Relaxed point defects in Cu5Ge2 (Cmcm)

Each is one defect in a periodic cell, named by the atoms that it adds and removes. Nearby atoms may have rearranged, and its site needn't be the most stable one. Unless it was free, the lattice is the bulk crystal's, which may come from another functional.

One Cu vacancy (Cu49Ge20), relaxed in r2SCAN:
69
Lattice="1.8454 -13.645 0 1.8454 13.645 -7.3653 5.5361 13.645 3.6827" pbc="T T T"
Cu 3.687 0.89 -6.451
Ge 1.811 11.009 -6.454
Cu 3.678 12.785 -6.454
Cu 3.722 6.863 -6.442
Cu 3.703 -0.888 -4.617
Ge 3.686 2.634 -4.609
Cu 3.709 5.071 -4.618
Cu 1.847 6.825 -4.595
Cu 5.551 6.868 -4.628
Ge 3.698 8.574 -4.61
Cu 3.709 10.975 -4.648
Cu 7.326 10.981 -4.633
Cu 5.517 12.781 -4.597
Cu 3.682 14.532 -4.603
Ge 5.54 16.269 -4.597
Cu 5.529 18.705 -4.615
Ge 5.534 22.223 -4.599
Ge 3.694 -2.629 -2.786
Cu 3.693 0.879 -2.775
Cu 1.852 2.637 -2.778
Cu 5.541 2.645 -2.753
Ge 1.848 5.051 -2.757
Ge 5.537 5.055 -2.768
Cu 3.693 6.807 -2.762
Cu 5.525 8.588 -2.778
Cu 3.684 12.748 -2.766
Cu 7.369 12.762 -2.778
Cu 5.528 14.519 -2.753
Cu 7.373 16.284 -2.756
Ge 7.394 18.699 -2.761
Cu 5.549 20.462 -2.759
Cu 7.406 22.228 -2.783
Cu 1.854 -0.882 -2.745
Cu 1.865 8.59 -2.748
Ge 5.514 11.017 -2.733
Cu 1.869 -8.571 -0.911
Cu 3.695 -6.774 -0.895
Ge 1.86 -5.072 -0.926
Cu 1.881 -2.669 -0.888
Cu 3.69 -0.865 -0.923
Cu 1.84 0.887 -0.921
Cu 5.534 0.872 -0.923
Ge 3.693 2.624 -0.928
Cu 7.389 5.047 -0.923
Cu 3.687 5.063 -0.906
Cu 5.545 6.824 -0.928
Ge 3.695 8.58 -0.915
Ge 7.387 8.606 -0.924
Cu 3.651 10.983 -0.87
Cu 7.368 11.021 -0.92
Cu 5.513 12.757 -0.906
Cu 7.381 14.498 -0.924
Ge 5.54 16.266 -0.917
Ge 3.696 -8.551 0.919
Ge 3.682 -2.634 0.924
Cu 5.536 -0.856 0.936
Cu 3.683 0.874 0.923
Cu 5.537 2.629 0.919
Cu 1.852 2.67 0.92
Ge 5.537 5.045 0.919
Cu 7.374 6.821 0.913
Cu 3.67 6.861 0.917
Cu 5.52 8.59 0.937
Ge 5.552 11.018 0.937
Cu 5.546 14.522 0.927
Cu 5.539 0.88 2.769
Ge 7.384 2.643 2.755
Cu 5.539 6.807 2.758
Cu 5.533 12.745 2.767

One Ge vacancy (Cu50Ge19), relaxed in r2SCAN:
69
Lattice="1.8454 -13.645 0 1.8454 13.645 -7.3653 5.5361 13.645 3.6827" pbc="T T T"
Cu 3.705 0.871 -6.45
Cu 3.715 6.858 -6.443
Ge 1.877 11.004 -6.427
Cu 3.718 12.755 -6.446
Cu 3.712 -0.902 -4.598
Ge 3.688 2.615 -4.601
Cu 3.704 5.051 -4.623
Cu 1.846 6.808 -4.611
Cu 5.535 6.863 -4.626
Ge 3.694 8.581 -4.619
Cu 3.732 10.982 -4.624
Cu 7.357 10.987 -4.64
Cu 5.537 12.757 -4.629
Cu 3.695 14.512 -4.605
Ge 5.549 16.271 -4.606
Cu 5.516 18.705 -4.606
Ge 5.509 22.23 -4.608
Cu 3.696 0.865 -2.763
Cu 1.852 2.622 -2.779
Cu 5.548 2.629 -2.761
Ge 1.851 5.042 -2.764
Ge 5.524 5.047 -2.756
Cu 3.69 6.803 -2.764
Cu 7.374 6.81 -2.758
Cu 1.862 8.574 -2.772
Cu 5.515 8.579 -2.757
Ge 5.548 11.01 -2.792
Cu 3.692 12.746 -2.768
Cu 7.395 12.752 -2.772
Cu 5.543 14.507 -2.769
Cu 7.389 16.266 -2.764
Ge 7.38 18.683 -2.766
Cu 7.377 22.219 -2.789
Ge 3.68 -2.64 -2.729
Cu 1.84 -0.895 -2.748
Cu 1.867 -8.582 -0.91
Cu 3.691 -6.778 -0.895
Ge 1.869 -5.068 -0.915
Cu 1.868 -2.667 -0.885
Cu 3.686 -0.889 -0.897
Cu 1.847 0.871 -0.917
Cu 5.533 0.859 -0.928
Ge 3.692 2.631 -0.931
Cu 7.375 5.032 -0.917
Cu 3.678 5.066 -0.903
Cu 5.532 6.82 -0.91
Ge 3.681 8.591 -0.907
Ge 7.384 8.594 -0.921
Cu 3.647 10.993 -0.897
Cu 7.377 11.011 -0.918
Cu 5.519 12.748 -0.929
Cu 7.389 14.483 -0.925
Ge 5.546 16.247 -0.923
Ge 3.694 -8.553 0.92
Cu 3.691 -2.637 0.92
Cu 5.507 -0.88 0.921
Cu 3.686 0.885 0.918
Cu 5.548 2.626 0.913
Cu 1.843 2.667 0.927
Ge 5.526 5.042 0.929
Cu 7.381 6.809 0.916
Cu 3.661 6.864 0.924
Cu 5.537 8.581 0.95
Ge 5.495 11.013 0.907
Cu 5.54 14.506 0.922
Ge 7.39 2.628 2.75
Cu 5.545 0.863 2.759
Cu 5.536 6.803 2.762
Cu 5.54 12.738 2.764

One interstitial H atom (Cu50Ge20H), relaxed in r2SCAN with the lattice free:
71
Lattice="3.691 0 7.3418 -7.3907 0 3.6752 -5.5365 -13.7034 -11.0127" pbc="T T T"
Cu -5.545 -12.813 -10.094
Cu -7.38 -12.825 -8.259
Ge -5.537 -11.066 -8.261
Cu -9.221 -12.809 -6.415
Cu -5.536 -12.826 -6.426
Cu -7.372 -11.052 -6.42
Cu -3.699 -11.052 -6.433
Ge -3.688 -8.642 -6.429
Cu -11.081 -12.825 -4.589
Cu -7.381 -12.825 -4.589
Cu -3.691 -12.825 -4.594
Ge -9.231 -11.055 -4.589
Ge -5.534 -11.066 -4.592
Cu -5.532 -8.638 -4.593
Cu -3.688 -6.856 -4.59
Cu -9.241 -12.809 -2.762
Cu -5.526 -12.813 -2.759
Cu -7.382 -11.047 -2.765
Cu -3.69 -11.048 -2.756
Ge -7.383 -8.64 -2.755
Ge -3.69 -8.638 -2.756
Cu -5.535 -6.862 -2.753
Cu -1.845 -6.862 -2.758
Cu -3.69 -5.08 -2.756
Cu -7.385 -12.767 -0.918
Ge -9.245 -11.058 -0.921
Ge -5.526 -11.058 -0.915
Cu -9.225 -8.636 -0.918
Cu -5.546 -8.636 -0.918
Cu -1.849 -8.638 -0.918
Cu -7.385 -6.85 -0.918
Cu -3.693 -6.856 -0.921
Ge -5.537 -5.068 -0.92
Ge -1.847 -5.07 -0.923
Cu -1.842 -2.656 -0.925
Cu -7.389 -11.047 0.93
Ge -7.388 -8.64 0.919
Ge -3.692 -8.642 0.918
Cu -5.539 -6.864 0.914
Cu -1.845 -6.86 0.915
Cu -7.386 -5.089 0.918
Cu -3.691 -5.091 0.918
Cu 0.002 -5.091 0.912
Ge -3.673 -2.665 0.895
Ge -0.016 -2.665 0.936
Cu -1.845 -0.882 0.915
Cu 0.004 -0.888 2.749
Cu -5.54 -8.632 2.753
Cu -7.393 -6.86 2.752
Cu -3.687 -6.86 2.753
Ge -5.54 -5.097 2.753
Ge -1.842 -5.07 2.753
Cu -5.54 -2.711 2.753
Cu -1.847 -2.656 2.756
Cu -3.662 -0.894 2.751
H -5.54 -0.804 2.753
Cu -5.541 -6.864 4.592
Cu -3.694 -5.089 4.587
Ge -3.674 -2.665 4.605
Ge 0.001 -2.648 4.586
Cu -5.539 -0.887 4.62
Cu -1.847 -0.88 4.587
Cu 1.849 -0.88 4.586
Ge -5.543 -5.068 6.426
Cu -5.543 -2.657 6.424
Cu -1.846 -2.657 6.424
Cu -3.694 -0.885 6.424
Cu -0.002 -0.888 6.423
Ge -3.715 -2.665 8.242
Cu -1.85 -0.887 8.228
Cu -3.726 -0.894 10.097

One interstitial He atom (Cu90Ge36He), relaxed in r2SCAN with the lattice free:
127
Lattice="0 0 -11.0662 -11.0791 0.0357 0 27.653 13.6145 0.0001" pbc="T T T"
Cu -3.733 0.85 -10.157
Cu -7.327 0.855 -10.157
Cu 0.044 0.948 -10.157
Cu -1.984 2.564 -10.157
Cu -5.605 2.657 -10.157
He 2.233 2.803 -10.157
Cu 0.049 3.808 -10.157
Ge 5.551 5.041 -10.157
Ge 9.065 5.039 -10.157
Ge 1.908 5.286 -10.157
Cu 7.357 6.845 -10.157
Cu 11.015 6.767 -10.157
Cu 3.754 6.902 -10.157
Cu 12.893 8.524 -10.156
Cu 9.234 8.586 -10.156
Cu 16.649 8.611 -10.156
Ge 12.916 10.962 -10.156
Ge 16.591 11.035 -10.156
Ge 20.264 10.988 -10.156
Cu 22.143 12.692 -10.156
Cu 18.443 12.802 -10.156
Cu 25.826 12.756 -10.156
Cu -1.858 0.843 -8.295
Cu -9.165 0.877 -8.288
Cu -5.506 0.851 -8.294
Ge -3.714 2.625 -8.326
Cu 3.643 5.03 -8.349
Cu 7.368 5.033 -8.284
Cu 5.529 6.825 -8.313
Cu 9.221 6.805 -8.303
Cu 12.935 6.863 -8.259
Ge 7.388 8.611 -8.303
Ge 11.07 8.577 -8.305
Ge 14.783 8.612 -8.308
Cu 14.763 11.022 -8.322
Cu 18.423 10.998 -8.327
Cu 22.118 10.951 -8.312
Cu 20.29 12.729 -8.304
Cu 23.97 12.7 -8.318
Cu 16.604 12.792 -8.318
Ge 0.012 2.522 -8.173
Ge 3.829 2.586 -8.195
Cu 0.05 5.085 -8.144
Cu -3.669 0.853 -6.461
Cu -1.84 2.636 -6.477
Cu 1.9 2.629 -6.513
Ge 5.502 5.029 -6.504
Ge 9.214 5.022 -6.455
Cu 3.704 6.823 -6.475
Cu 7.364 6.797 -6.463
Cu 9.212 8.577 -6.461
Cu 16.625 8.569 -6.467
Ge 12.901 11.016 -6.476
Ge 16.59 11.005 -6.483
Ge 20.281 10.969 -6.476
Cu 22.133 12.716 -6.464
Cu 14.752 12.752 -6.457
Cu 0.028 0.84 -6.412
Cu -7.342 0.866 -6.426
Cu -5.466 2.65 -6.408
Ge 1.87 5.053 -6.41
Cu 11.071 6.829 -6.443
Cu 12.94 8.598 -6.436
Cu 18.448 12.728 -6.444
Cu -5.509 0.849 -4.623
Cu -9.199 0.897 -4.623
Cu -1.81 0.863 -4.623
Ge -3.623 2.595 -4.623
Ge 0.071 2.649 -4.623
Ge 3.687 2.621 -4.623
Cu 7.339 4.994 -4.623
Cu -0.019 5.077 -4.623
Cu 3.722 5.054 -4.623
Cu 5.541 6.817 -4.623
Cu 9.201 6.792 -4.623
Cu 12.938 6.809 -4.623
Ge 7.381 8.573 -4.623
Ge 11.063 8.575 -4.623
Ge 14.794 8.561 -4.623
Cu 18.429 10.932 -4.623
Cu 22.139 10.947 -4.623
Cu 14.744 10.967 -4.623
Cu 16.6 12.721 -4.623
Cu 20.285 12.7 -4.623
Cu 23.987 12.706 -4.623
Cu 0.028 0.84 -2.835
Cu -7.342 0.866 -2.82
Cu -3.669 0.853 -2.786
Cu -5.466 2.65 -2.839
Cu -1.84 2.636 -2.77
Ge 9.214 5.022 -2.792
Ge 1.87 5.053 -2.837
Cu 3.704 6.823 -2.772
Cu 7.364 6.797 -2.784
Cu 11.071 6.829 -2.804
Cu 9.212 8.577 -2.786
Cu 12.94 8.598 -2.811
Cu 16.625 8.569 -2.779
Ge 12.901 11.016 -2.77
Ge 16.59 11.005 -2.763
Ge 20.281 10.969 -2.771
Cu 18.448 12.728 -2.803
Cu 22.133 12.716 -2.783
Cu 14.752 12.752 -2.789
Cu 1.9 2.629 -2.734
Ge 5.502 5.029 -2.743
Ge 0.012 2.522 -1.074
Ge 3.829 2.586 -1.052
Cu 0.05 5.085 -1.103
Cu -1.858 0.843 -0.952
Cu -9.165 0.877 -0.959
Cu -5.506 0.851 -0.953
Cu 7.368 5.033 -0.963
Cu 12.935 6.863 -0.988
Ge -3.714 2.625 -0.92
Cu 3.643 5.03 -0.898
Cu 5.529 6.825 -0.934
Cu 9.221 6.805 -0.944
Ge 7.388 8.611 -0.943
Ge 11.07 8.577 -0.942
Ge 14.783 8.612 -0.938
Cu 14.763 11.022 -0.925
Cu 18.423 10.998 -0.92
Cu 22.118 10.951 -0.935
Cu 20.29 12.729 -0.943
Cu 23.97 12.7 -0.928
Cu 16.604 12.792 -0.929

One interstitial B atom (BCu90Ge36), relaxed in r2SCAN with the lattice free:
127
Lattice="0 0 -11.0016 -11.0494 0 0 27.6234 13.7423 0" pbc="T T T"
Ge 12.889 11.135 -10.155
Cu -7.365 0.888 -10.092
Cu -3.685 0.905 -10.103
Cu -0.005 0.888 -10.092
Cu -5.529 2.671 -10.085
Cu -1.842 2.671 -10.085
Cu 1.839 2.654 -10.091
Ge 1.839 5.067 -10.098
Ge 5.526 5.086 -10.103
Ge 9.202 5.086 -10.103
Cu 3.68 6.857 -10.084
Cu 7.364 6.888 -10.084
Cu 11.049 6.857 -10.084
Cu 12.889 8.637 -10.079
Cu 9.228 8.674 -10.086
Cu 16.55 8.674 -10.086
Ge 16.586 11.107 -10.085
Ge 20.241 11.107 -10.085
Cu 18.414 12.867 -10.093
Cu 22.098 12.871 -10.094
Cu 25.779 12.871 -10.094
Cu -9.21 0.878 -8.254
Cu -5.531 0.886 -8.254
Cu -1.84 0.886 -8.254
Ge -3.685 2.637 -8.254
Ge 0.007 2.637 -8.254
Ge 3.672 2.637 -8.254
Cu -0.029 5.064 -8.254
Cu 3.708 5.064 -8.254
Cu 7.364 5.054 -8.254
Cu 5.563 6.843 -8.254
Cu 9.166 6.843 -8.254
Cu 12.889 6.798 -8.254
Ge 10.99 8.616 -8.254
Ge 14.787 8.616 -8.254
Ge 7.364 8.669 -8.254
B 12.889 9.9 -8.254
Cu 14.745 11.098 -8.254
Cu 18.414 11.081 -8.254
Cu 22.082 11.098 -8.254
Cu 16.572 12.857 -8.254
Cu 20.255 12.857 -8.254
Cu 23.938 12.892 -8.254
Cu -7.365 0.888 -6.415
Cu -3.685 0.905 -6.404
Cu -0.005 0.888 -6.415
Cu -5.529 2.671 -6.422
Cu -1.842 2.671 -6.422
Cu 1.839 2.654 -6.416
Ge 1.839 5.067 -6.41
Ge 5.526 5.086 -6.404
Ge 9.202 5.086 -6.404
Cu 3.68 6.857 -6.423
Cu 7.364 6.888 -6.423
Cu 11.049 6.857 -6.423
Cu 12.889 8.637 -6.429
Cu 9.228 8.674 -6.422
Cu 16.55 8.674 -6.422
Ge 12.889 11.135 -6.352
Ge 16.586 11.107 -6.423
Ge 20.241 11.107 -6.423
Cu 18.414 12.867 -6.414
Cu 22.098 12.871 -6.413
Cu 25.779 12.871 -6.413
Cu -9.21 0.883 -4.58
Cu -5.526 0.892 -4.579
Cu -1.844 0.892 -4.579
Ge 0.001 2.649 -4.588
Ge 3.678 2.649 -4.588
Ge -3.685 2.677 -4.578
Cu -0.005 5.085 -4.578
Cu 3.684 5.085 -4.578
Cu 7.364 5.112 -4.591
Cu 5.517 6.89 -4.588
Cu 9.211 6.89 -4.588
Cu 12.889 6.877 -4.59
Ge 7.364 8.662 -4.598
Ge 11.055 8.653 -4.58
Ge 14.723 8.653 -4.58
Cu 14.737 11.065 -4.604
Cu 18.414 11.077 -4.582
Cu 22.09 11.065 -4.604
Cu 16.569 12.855 -4.582
Cu 20.258 12.855 -4.582
Cu 23.938 12.881 -4.551
Cu -7.37 0.889 -2.753
Cu -3.685 0.922 -2.753
Cu -0.001 0.889 -2.753
Cu -5.543 2.679 -2.753
Cu -1.828 2.679 -2.753
Cu 1.839 2.675 -2.753
Ge 1.839 5.089 -2.753
Ge 5.541 5.094 -2.753
Ge 9.188 5.094 -2.753
Cu 3.682 6.867 -2.753
Cu 7.364 6.889 -2.753
Cu 11.046 6.867 -2.753
Cu 9.204 8.671 -2.753
Cu 12.889 8.657 -2.753
Cu 16.574 8.671 -2.753
Ge 12.889 11.088 -2.753
Ge 16.561 11.104 -2.753
Ge 20.266 11.104 -2.753
Cu 18.414 12.858 -2.753
Cu 22.102 12.854 -2.753
Cu 25.774 12.854 -2.753
Cu 23.938 12.881 -0.955
Cu -9.21 0.883 -0.925
Cu -5.526 0.892 -0.927
Cu -1.844 0.892 -0.927
Ge 0.001 2.649 -0.917
Ge 3.678 2.649 -0.917
Ge -3.685 2.677 -0.928
Cu -0.005 5.085 -0.927
Cu 3.684 5.085 -0.927
Cu 7.364 5.112 -0.914
Cu 5.517 6.89 -0.917
Cu 9.211 6.89 -0.917
Cu 12.889 6.877 -0.915
Ge 7.364 8.662 -0.908
Ge 11.055 8.653 -0.925
Ge 14.723 8.653 -0.925
Cu 14.737 11.065 -0.902
Cu 18.414 11.077 -0.923
Cu 22.09 11.065 -0.902
Cu 16.569 12.855 -0.924
Cu 20.258 12.855 -0.924

One interstitial F atom (Cu90FGe36), relaxed in r2SCAN with the lattice free:
127
Lattice="0 -0.0198 -11.0736 -11.0814 0 0 27.7036 13.6941 0.0257" pbc="T T T"
Cu -7.387 0.852 -10.301
Cu -3.653 0.864 -10.226
Cu -0.039 0.864 -10.226
Cu -5.496 2.613 -10.227
Cu 1.804 2.613 -10.227
Cu -1.846 2.663 -10.23
Ge 1.771 5.065 -10.223
Ge 5.618 5.065 -10.223
Cu 7.415 6.878 -10.168
Cu 11.055 6.878 -10.168
Cu 9.235 8.67 -10.155
Ge 12.919 11.048 -10.186
Ge 16.633 11.048 -10.186
Cu 18.454 12.822 -10.194
Cu 22.18 12.822 -10.194
Cu 25.857 12.781 -10.181
Ge 9.235 5.076 -10.135
Cu 3.695 6.802 -10.138
Cu 12.948 8.613 -10.131
Cu 16.605 8.613 -10.131
Ge 20.317 11.095 -10.149
F 3.695 4.264 -8.612
Cu -9.319 0.838 -8.383
Cu -5.454 0.838 -8.383
Cu -1.846 0.87 -8.369
Ge 3.695 2.34 -8.427
Ge -3.647 2.645 -8.382
Ge -0.045 2.645 -8.382
Cu 0.021 5.085 -8.347
Cu 7.368 5.085 -8.347
Cu 5.548 6.816 -8.318
Cu 12.923 6.816 -8.318
Cu 9.235 6.875 -8.319
Ge 14.776 8.512 -8.29
Ge 7.383 8.665 -8.314
Ge 11.088 8.665 -8.314
Cu 14.776 10.937 -8.334
Cu 18.478 11.081 -8.325
Cu 22.155 11.081 -8.325
Cu 16.578 12.773 -8.336
Cu 24.055 12.773 -8.336
Cu 20.317 12.857 -8.332
Cu -5.439 2.593 -6.553
Cu 1.747 2.593 -6.553
Cu -3.652 0.867 -6.513
Cu -0.04 0.867 -6.513
Cu -1.846 2.658 -6.513
Cu 3.695 4.051 -6.502
Ge 9.235 5.071 -6.493
Cu 7.44 6.911 -6.466
Cu 11.03 6.911 -6.466
Cu 12.972 8.59 -6.472
Cu 16.58 8.59 -6.472
Cu 9.235 8.688 -6.476
Ge 12.908 11.045 -6.483
Ge 16.645 11.045 -6.483
Ge 20.317 11.103 -6.499
Cu 25.857 12.783 -6.493
Cu 18.462 12.852 -6.484
Cu 22.172 12.852 -6.484
Cu -7.387 0.896 -6.445
Ge 1.611 5.124 -6.412
Ge 5.778 5.124 -6.412
Cu 3.695 6.705 -6.44
Cu -1.846 0.889 -4.665
Ge -3.69 2.649 -4.684
Ge -0.003 2.649 -4.684
Cu -9.252 0.885 -4.647
Cu -5.521 0.885 -4.647
Cu -0.024 5.092 -4.562
Cu 7.413 5.092 -4.562
Cu 5.56 6.879 -4.585
Cu 9.235 6.897 -4.632
Cu 12.911 6.879 -4.585
Ge 14.776 8.602 -4.621
Ge 7.388 8.673 -4.622
Ge 11.082 8.673 -4.622
Cu 14.776 11.02 -4.647
Cu 18.475 11.079 -4.65
Cu 22.159 11.079 -4.65
Cu 16.608 12.81 -4.644
Cu 20.317 12.83 -4.62
Cu 24.026 12.81 -4.644
Ge 3.695 2.612 -4.548
Cu 3.695 5.131 -4.383
Cu -7.387 0.88 -2.782
Cu -3.673 0.904 -2.827
Cu -0.019 0.904 -2.827
Cu -5.519 2.675 -2.825
Cu -1.846 2.708 -2.832
Cu 1.827 2.675 -2.825
Ge 9.235 5.129 -2.79
Cu 7.397 6.897 -2.771
Cu 11.074 6.897 -2.771
Cu 9.235 8.66 -2.777
Cu 12.925 8.663 -2.767
Cu 16.627 8.663 -2.767
Ge 12.934 11.081 -2.799
Ge 16.618 11.081 -2.799
Ge 20.317 11.08 -2.805
Cu 18.456 12.83 -2.794
Cu 22.178 12.83 -2.794
Cu 25.857 12.829 -2.806
Ge 1.837 5.092 -2.702
Ge 5.552 5.092 -2.702
Cu 3.695 6.905 -2.709
Cu -9.255 0.89 -1
Cu -5.519 0.89 -1
Cu -1.846 0.896 -0.992
Ge -3.698 2.661 -0.984
Ge 0.005 2.661 -0.984
Ge 3.695 2.673 -0.98
Cu -0.063 5.106 -0.95
Cu 7.452 5.106 -0.95
Cu 14.776 11.054 -0.965
Cu 16.612 12.818 -0.959
Cu 20.317 12.807 -0.968
Cu 24.022 12.818 -0.959
Cu 3.695 5.101 -0.856
Cu 5.56 6.895 -0.922
Cu 9.235 6.918 -0.93
Cu 12.91 6.895 -0.922
Ge 7.385 8.669 -0.922
Ge 11.086 8.669 -0.922
Ge 14.776 8.652 -0.902
Cu 18.473 11.067 -0.947
Cu 22.16 11.067 -0.947

One interstitial Zn atom (Cu90Ge36Zn), relaxed in r2SCAN with the lattice free:
127
Lattice="0 0 -11.0524 -11.1039 0.0103 0 27.7466 13.68 0" pbc="T T T"
Cu 16.618 8.586 -10.352
Ge 16.678 11.117 -10.318
Cu 3.662 6.837 -10.169
Cu 7.39 6.851 -10.156
Cu 9.243 8.633 -10.174
Cu 12.927 8.623 -10.153
Ge 12.839 11.072 -10.23
Ge 20.357 11.072 -10.151
Cu 18.505 12.841 -10.164
Cu 22.173 12.835 -10.157
Cu 25.861 12.819 -10.172
Cu -7.404 0.925 -10.141
Cu -3.723 0.911 -10.144
Cu -0.018 0.868 -10.139
Cu -1.855 2.65 -10.131
Cu 1.828 2.642 -10.132
Cu -5.56 2.701 -10.146
Ge 1.822 5.055 -10.147
Ge 5.527 5.108 -10.136
Ge 9.221 5.057 -10.145
Cu 11.077 6.835 -10.145
Cu -9.266 0.872 -8.301
Cu -5.566 0.932 -8.301
Cu -1.868 0.856 -8.301
Ge -0.015 2.613 -8.301
Ge -3.699 2.666 -8.301
Ge 3.677 2.667 -8.301
Cu -0.036 5.036 -8.301
Cu 3.707 5.111 -8.301
Cu 7.346 5.104 -8.301
Cu 9.267 6.818 -8.301
Cu 12.877 6.797 -8.301
Cu 5.541 6.97 -8.301
Ge 14.637 8.52 -8.301
Ge 7.558 8.604 -8.301
Ge 11.072 8.63 -8.301
Cu 16.62 9.827 -8.301
Cu 22.185 11.036 -8.301
Zn 14.597 11.122 -8.301
Cu 18.645 11.111 -8.301
Cu 16.636 12.745 -8.301
Cu 20.375 12.85 -8.301
Cu 23.974 12.835 -8.301
Cu -7.404 0.925 -6.46
Cu -3.723 0.911 -6.457
Cu -0.018 0.868 -6.463
Cu -1.855 2.65 -6.47
Cu 1.828 2.642 -6.47
Cu -5.56 2.701 -6.456
Ge 1.822 5.055 -6.455
Ge 5.527 5.108 -6.466
Ge 9.221 5.057 -6.456
Cu 11.077 6.835 -6.457
Ge 20.357 11.072 -6.45
Cu 3.662 6.837 -6.433
Cu 7.39 6.851 -6.446
Cu 9.243 8.633 -6.427
Cu 12.927 8.623 -6.448
Ge 12.839 11.072 -6.371
Cu 18.505 12.841 -6.437
Cu 22.173 12.835 -6.445
Cu 25.861 12.819 -6.429
Ge 16.678 11.117 -6.283
Cu 16.618 8.586 -6.249
Cu -9.263 0.912 -4.607
Cu -5.565 0.915 -4.615
Cu -1.872 0.903 -4.607
Ge -0.013 2.638 -4.627
Ge 3.687 2.646 -4.622
Ge -3.712 2.652 -4.624
Cu -0.031 5.07 -4.616
Cu 3.662 5.068 -4.607
Cu 7.389 5.068 -4.613
Cu 5.529 6.817 -4.578
Cu 9.241 6.849 -4.608
Cu 12.913 6.843 -4.613
Ge 7.405 8.629 -4.589
Ge 11.087 8.628 -4.624
Ge 14.745 8.623 -4.574
Cu 14.759 11.046 -4.619
Cu 18.522 11.045 -4.594
Cu 22.15 11.039 -4.577
Cu 16.628 12.848 -4.567
Cu 20.339 12.839 -4.609
Cu 24.017 12.826 -4.595
Cu -7.416 0.922 -2.775
Cu -3.714 0.919 -2.775
Cu -0.017 0.921 -2.775
Cu -5.563 2.679 -2.775
Cu -1.864 2.685 -2.775
Cu 1.839 2.679 -2.775
Ge 1.811 5.082 -2.775
Ge 5.527 5.07 -2.775
Ge 9.233 5.076 -2.775
Cu 3.66 6.847 -2.775
Cu 7.395 6.846 -2.775
Cu 11.074 6.844 -2.775
Cu 9.245 8.649 -2.775
Cu 12.906 8.631 -2.775
Cu 16.638 8.615 -2.775
Ge 12.941 11.07 -2.775
Ge 16.615 11.052 -2.775
Ge 20.322 11.085 -2.775
Cu 18.481 12.832 -2.775
Cu 22.181 12.841 -2.775
Cu 25.875 12.816 -2.775
Cu 5.529 6.817 -0.971
Ge 7.405 8.629 -0.96
Ge 14.745 8.623 -0.976
Cu 18.522 11.045 -0.955
Cu 22.15 11.039 -0.972
Cu 16.628 12.848 -0.982
Cu 24.017 12.826 -0.954
Cu -9.263 0.912 -0.942
Cu -5.565 0.915 -0.934
Cu -1.872 0.903 -0.942
Ge -0.013 2.638 -0.922
Ge 3.687 2.646 -0.927
Ge -3.712 2.652 -0.926
Cu -0.031 5.07 -0.933
Cu 3.662 5.068 -0.942
Cu 7.389 5.068 -0.936
Cu 9.241 6.849 -0.941
Cu 12.913 6.843 -0.936
Ge 11.087 8.628 -0.925
Cu 14.759 11.046 -0.93
Cu 20.339 12.839 -0.94
